Relaxed structures from a DFT study of interstitial O next to interstitial O in Ga2O3 (C2/m)

They can include metastable forms, forms that only their symmetry keeps from distorting, and reference structures, such as a clean host or a free molecule. Many lattices were held, and may come from another functional. Learned potentials proposed many of the starting structures, and made any amorphous part.

A supercell with the defect (68 Ga and 104 O atoms, charge -1, net moment 1 μB), relaxed in HSE06:
172
Lattice="-3.3507 -4.5598 -11.2842 -1.3888 -12.1593 5.641 -10.8679 6.0797 -5.6454" pbc="T T T"
Ga -13.541 -1.523 -15.252
Ga -13.5 1.531 -15.246
O -13.07 -4.558 -13.5
O -13.077 -1.524 -13.481
O -13.144 1.514 -13.438
Ga -10.163 -3.05 -12.95
Ga -10.18 -0.018 -12.929
O -9.164 -4.558 -12.654
O -9.177 -1.532 -12.655
Ga -13.402 -6.088 -12.358
Ga -13.407 -3.049 -12.333
Ga -13.436 -0.011 -12.308
O -11.491 -6.054 -11.694
O -5.374 -4.557 -11.658
O -11.507 -3.036 -11.658
O -11.528 -0.02 -11.646
O -13.574 -7.53 -11.014
O -7.398 -6.051 -10.929
O -13.558 -4.539 -10.93
O -7.425 -3.021 -10.914
O -13.58 -1.524 -10.917
Ga -11.558 -7.583 -10.326
Ga -11.651 -4.548 -10.268
Ga -5.531 -6.081 -10.241
Ga -5.555 -3.043 -10.232
Ga -11.679 -1.511 -10.243
Ga -11.685 1.528 -10.218
O -9.65 -7.498 -10.07
O -3.632 -6.069 -9.895
O -9.738 -4.529 -9.925
O -9.763 -1.5 -9.918
O -9.768 1.523 -9.869
Ga -8.963 -9.147 -9.625
Ga -8.713 -6.024 -9.623
Ga -8.771 -3.011 -9.625
Ga -8.772 0.014 -9.615
O -11.222 -9.187 -9.179
O -11.992 -12.156 -9.072
O -5.899 -7.6 -9.074
O -11.943 -6.074 -9.137
O -5.915 -4.572 -9.086
O -12.009 -3.036 -9.095
O -5.829 -1.509 -9.06
O -12.017 -0.001 -9.075
O -13.492 -8.673 -8.978
O -12.036 3.034 -9.034
O -12.982 -8.047 -7.957
O -8.39 -9.13 -7.871
O -8.32 -3.039 -7.856
O -8.31 -12.179 -7.844
O -8.303 -6.067 -7.844
O -8.312 0.019 -7.844
Ga -5.446 -10.654 -7.315
Ga -11.472 -9.114 -7.289
Ga -5.447 -7.628 -7.305
Ga -11.587 -6.091 -7.33
Ga -5.505 -4.615 -7.307
Ga -11.546 -3.036 -7.323
Ga -5.257 -1.493 -7.305
Ga -11.563 -0.002 -7.302
Ga -11.568 3.044 -7.277
O -4.45 -12.162 -7.061
O -4.456 -9.14 -7.012
O -4.48 -6.111 -7.005
O -10.587 -4.57 -7.035
O -10.56 -1.516 -7.032
O -10.583 1.52 -6.994
O -10.578 4.567 -6.99
O -10.573 -10.681 -6.943
O -10.547 -7.56 -6.948
O -4.569 -3.141 -6.86
Ga -8.653 -13.689 -6.684
Ga -8.661 -10.645 -6.696
Ga -8.663 -7.596 -6.698
Ga -8.688 -4.558 -6.689
Ga -8.624 -1.512 -6.707
Ga -8.686 1.531 -6.675
Ga -2.66 -3.056 -6.604
O -6.768 -13.673 -6.015
O -6.789 -10.629 -6.022
O -6.794 -7.619 -6.016
O -12.956 -6.103 -6.048
O -6.821 -4.589 -6.001
O -6.743 -1.512 -6.02
O -6.825 1.569 -5.981
O -12.901 -9.189 -5.92
O -8.818 -12.169 -5.267
O -8.84 -9.126 -5.274
O -8.844 -6.082 -5.272
O -8.836 -3.03 -5.311
O -8.834 0.005 -5.285
O -8.846 3.064 -5.256
O -2.728 -4.585 -5.237
O -2.717 -1.549 -5.216
Ga -6.945 -12.154 -4.593
Ga -6.954 -9.11 -4.605
Ga -13.08 -7.634 -4.592
Ga -6.968 -6.07 -4.599
Ga -6.936 -3.023 -4.636
Ga -6.934 -0.012 -4.62
Ga -6.948 3.03 -4.574
O -5.06 -15.239 -4.341
O -5.034 -12.118 -4.346
O -5.041 -9.107 -4.275
O -5.054 -6.082 -4.276
O -11.158 -4.567 -4.301
O -11.153 -1.52 -4.297
O -11.176 1.516 -4.26
O -11.17 -7.604 -4.245
O -5.051 -3.053 -4.21
O -5.044 -0.031 -4.183
Ga -4.134 -13.685 -4
Ga -4.039 -10.622 -4.001
Ga -10.169 -9.116 -3.967
Ga -4.055 -7.59 -3.979
Ga -10.178 -6.086 -3.976
Ga -10.168 -3.044 -4.015
Ga -10.173 0.002 -3.99
Ga -4.064 -4.572 -3.947
Ga -4.051 -1.549 -3.925
O -7.315 -4.541 -3.471
O -7.303 -1.516 -3.456
O -7.297 -10.62 -3.445
O -7.306 -7.592 -3.445
O -7.29 1.507 -3.431
O -9.7 -3.034 -2.257
O -3.616 -10.643 -2.217
O -9.717 -9.108 -2.19
O -3.578 -7.587 -2.215
O -9.726 -6.073 -2.199
O -3.565 -4.563 -2.189
O -3.553 -1.539 -2.175
O -3.562 1.512 -2.201
O -4.384 -13.611 -2.11
Ga -6.906 -10.553 -1.661
Ga -6.823 -7.561 -1.677
Ga -6.816 -4.531 -1.721
Ga -6.803 -1.508 -1.699
O -5.824 -6.049 -1.463
O -5.845 -9.077 -1.383
O -11.954 -4.556 -1.405
O -5.817 -3.027 -1.436
O -5.975 -12.01 -1.177
Ga -3.92 -9.11 -1.072
Ga -10.044 -4.526 -1.058
Ga -4.036 -12.115 -1.009
Ga -10.058 -7.582 -1.027
Ga -3.934 -6.068 -1.025
Ga -3.931 -3.057 -1.009
Ga -3.9 -0.01 -1.046
O -2.022 -9.144 -0.39
O -8.163 -7.599 -0.378
O -2.033 -6.084 -0.361
O -8.15 -4.531 -0.43
O -2.032 -3.05 -0.334
O -4.043 -7.649 0.335
O -4.094 -10.64 0.373
O -10.168 -6.056 0.398
O -4.125 -4.568 0.375
Ga -2.198 -10.657 1.022
Ga -2.182 -7.611 1.029
Ga -8.221 -6.124 1.004
Ga -2.244 -4.567 1.061
O -6.282 -6.23 1.172
O -6.411 -9.162 1.378
Ga -5.434 -10.678 1.672
Ga -5.351 -7.686 1.657
O -2.53 -12.166 2.194
O -2.54 -9.131 2.185
O -2.555 -6.099 2.198
Ga -2.078 -12.154 3.971
Ga -2.087 -9.124 3.963
